Relaxed structures from a DFT study of an As dangling bond (backed by two Ga and one As) near the interface of Al2O3 on As-terminated GaAs(001)

They can include metastable forms and reference structures, such as a clean host or a free molecule. Learned potentials proposed many of the starting structures, and made any amorphous part.

A reaction's end (Al56As56Ga48H5O78, charge +1), relaxed in HSE06:
243
Lattice="11.3358 0 0 0 11.3358 0 -0.0883 -0.3394 31.3893" pbc="T T T"
As 9.623 3.477 0.028
As 3.625 3.516 0.268
As 1.106 6.512 0.255
As 7.564 7.352 0.293
As 0.869 0.411 0.375
H 0.046 5.461 0.539
As 10.342 10.044 0.552
As 4.867 10.172 0.739
As 6.569 0.594 0.912
Ga 8.598 5.312 1.373
Ga 11.177 2.55 1.606
Ga 5.396 2.696 1.741
Ga 2.719 5.29 1.677
Ga 0.051 8.084 1.788
Ga 5.915 8.198 1.867
Ga 2.766 11.04 1.876
Ga 8.589 10.961 2.072
As 7.093 3.999 2.981
As 4.253 6.76 3.031
As 1.333 3.873 3.143
As 9.855 6.701 3.107
As 1.454 9.502 3.234
As 4.141 1.186 3.271
As 9.957 1.187 3.279
As 7.157 9.56 3.443
Ga 11.29 5.321 4.545
Ga 5.671 5.352 4.477
Ga 8.43 2.601 4.556
Ga 2.89 8.096 4.6
Ga 0.022 10.996 4.613
Ga 5.622 11.065 4.648
Ga 2.73 2.567 4.669
Ga 8.569 8.068 4.704
As 7.072 1.148 6.012
As 4.246 3.98 5.98
As 9.875 3.951 6.018
As 1.416 6.712 5.987
As 7.048 6.707 6.034
As 4.234 9.586 6.026
As 9.958 9.576 6.042
As 1.392 1.078 6.068
Ga 11.286 2.507 7.432
Ga 5.644 2.559 7.409
Ga 2.834 5.35 7.438
Ga 0.046 8.16 7.423
Ga 5.67 8.185 7.43
Ga 8.502 11.024 7.407
Ga 8.48 5.333 7.462
Ga 2.83 11.003 7.462
As 4.26 1.12 8.838
As 1.402 3.917 8.84
As 9.93 6.771 8.835
As 7.092 9.608 8.842
As 9.895 1.091 8.871
As 7.061 3.925 8.871
As 4.244 6.784 8.859
As 1.418 9.576 8.874
Ga 8.523 8.188 10.249
Ga 2.829 2.514 10.259
Ga 8.472 2.509 10.28
Ga -0.014 5.337 10.251
Ga 5.677 5.384 10.262
Ga 2.838 8.183 10.294
Ga -0.019 10.987 10.27
Ga 5.695 11.061 10.25
As 1.41 1.08 11.663
As 7.109 1.092 11.741
As 4.265 3.96 11.662
As 9.849 3.98 11.681
As 1.411 6.73 11.694
As 7.121 6.774 11.693
As 9.896 9.584 11.719
As 4.263 9.656 11.653
Ga 11.249 2.495 12.984
Ga 5.737 8.285 13.011
Ga 5.711 2.6 13.08
Ga 2.861 5.342 13.107
Ga 11.289 8.104 13.088
Ga 2.854 11.039 13.106
Ga 8.471 5.364 13.211
Ga 8.522 11.005 13.194
As 1.381 3.827 14.408
As 4.363 6.862 14.427
As 1.406 9.523 14.434
As 9.984 1.116 14.535
As 4.291 1.206 14.464
As 7.065 9.571 14.607
As 7.078 3.909 14.669
As 9.923 6.763 14.663
Ga 2.93 8.266 15.844
Ga 5.703 -0.166 15.897
Ga 2.74 2.409 15.938
Ga 11.174 5.045 15.915
Ga 0.124 10.979 15.893
Ga 5.641 5.44 15.984
Ga 8.551 2.43 16.078
Ga 8.572 8.276 16.125
As 2.073 6.01 16.676
As 3.69 4.434 17.202
As 3.738 10.24 17.157
As 9.582 10.201 17.167
As 1.875 0.592 17.397
As 10.154 3.573 17.52
As 7.117 6.719 17.54
As 7.053 1.055 17.55
H 5.963 2.148 17.704
Al 8.704 5.172 18.624
H 0.911 6.181 18.763
H 0.2 6.196 19.05
Al 10.012 9.829 19.448
Al 4.225 10.242 19.53
O 9.738 6.076 19.737
Al 6.367 7.376 19.754
O 10.861 8.312 19.976
O 5.038 8.701 20.018
O 5.303 0.269 20.108
O 8.376 10.11 20.132
O 8.176 4.305 20.166
O 2.219 7.471 20.223
O 2.548 10.292 20.177
Al 7.251 0.102 20.348
O 2.705 1.952 20.293
O 5.446 3.229 20.43
O 5.096 6.228 20.449
Al 1.167 9.046 20.413
O 0.05 10.625 20.434
Al 1.461 0.538 20.482
O 8.23 1.58 20.588
Al 4.422 1.766 20.606
O 0.238 1.922 20.645
O 0.312 4.567 20.724
Al 3.911 7.526 20.718
Al 7.218 3.047 20.837
O 2.807 4.654 20.767
Al 1.495 5.881 20.758
O 7.724 7.721 20.811
Al 1.509 3.23 20.995
Al 9.857 4.722 20.992
Al 9.567 7.401 20.961
Al 4.551 4.676 21.154
Al 9.961 1.632 21.326
Al 7.849 9.207 21.896
O 9.655 3.235 22.101
O 7.196 10.893 22.148
O 9.694 6.035 22.21
O 9.584 8.879 22.165
O 1.043 9.018 22.184
O 1.765 0.59 22.325
O 4.384 1.675 22.369
O 3.747 7.696 22.449
Al 10.915 10.091 22.418
O 10.123 0.367 22.519
O 1.314 6.338 22.494
O 6.981 2.891 22.609
O 1.486 3.412 22.921
O 4.808 4.514 22.861
O 4.144 10.223 22.923
Al 2.055 7.873 23.033
Al 3.401 0.362 23.055
O 6.659 8.499 23.179
Al 4.918 8.787 23.283
Al 5.432 2.574 23.47
Al 8.533 3.037 23.451
Al 1.342 1.773 23.614
Al 1.291 5.042 23.708
Al 7.505 0.198 23.782
Al 9.509 5.912 23.941
O 11.193 10.305 24.21
O 8.624 1.521 24.251
O 6.001 0.916 24.378
O 8.459 4.488 24.386
O 2.742 1.108 24.522
O 8.731 7.379 24.476
Al 10.037 0.384 24.567
O -0.044 1.772 24.637
Al 4.58 5.04 24.598
O 2.739 5.604 24.586
O 8.648 10.39 24.581
O 11.083 5.348 24.661
O 2.047 8.464 24.68
Al 6.721 7.653 24.839
O 4.95 3.308 24.959
O 6.263 5.923 25.029
O 4.91 8.234 24.951
Al 9.103 8.867 25.365
Al 0.768 9.493 25.419
Al 3.467 8.995 25.823
Al 7.471 4.883 25.853
Al 5.598 0.355 26.018
O 4.241 10.584 25.957
Al 2.85 0.526 26.21
O 7.556 8.506 26.279
O 10.717 8.728 26.307
Al -0.031 1.96 26.424
Al 2.718 6.025 26.379
O 1.914 10.318 26.403
O 10.291 0.489 26.52
O 4.126 5.021 26.476
Al 10.812 5.106 26.51
O 8.973 5.602 26.605
Al 4.718 3.375 26.736
O 4.449 1.505 26.846
O 1.701 1.849 26.828
O 6.981 0.051 26.936
O 10.605 3.449 26.977
O 6.533 3.828 26.976
O 1.131 5.6 26.963
O 3.159 7.668 26.974
Al 7.701 8.389 28.004
Al 11.105 8.666 28.127
Al 10.319 0.291 28.291
O 3.759 3.145 28.424
Al 8.82 5.64 28.384
O 7.411 6.722 28.49
Al 1.724 2.347 28.57
O 10.543 5.503 28.633
O 9.394 8.589 28.631
Al 6.935 0.122 28.651
O 11.2 1.752 28.715
Al 6.798 3.565 28.746
O 1.036 7.606 28.689
O 0.19 10.323 28.673
Al 4.443 1.39 28.754
Al 2.955 7.696 28.768
O 8.465 4.016 28.882
Al 1.044 5.726 28.899
O 5.135 -0.248 28.996
O 6.229 1.921 28.996
O 8.792 -0.007 29.125
O 2.66 0.879 29.069
Al 10.543 3.522 29.055
O 1.059 3.881 29.138
O 2.905 5.887 29.076
O 7.094 9.523 29.228
O 4.833 7.781 29.302
O 5.656 4.856 29.416
O 2.939 9.417 29.384
Al 3.898 4.482 29.635
Al 1.749 10.734 29.559
Al 6.102 6.567 29.748
Al 4.755 9.538 29.741
Al 8.781 9.707 29.975
H 6.853 0.429 30.846
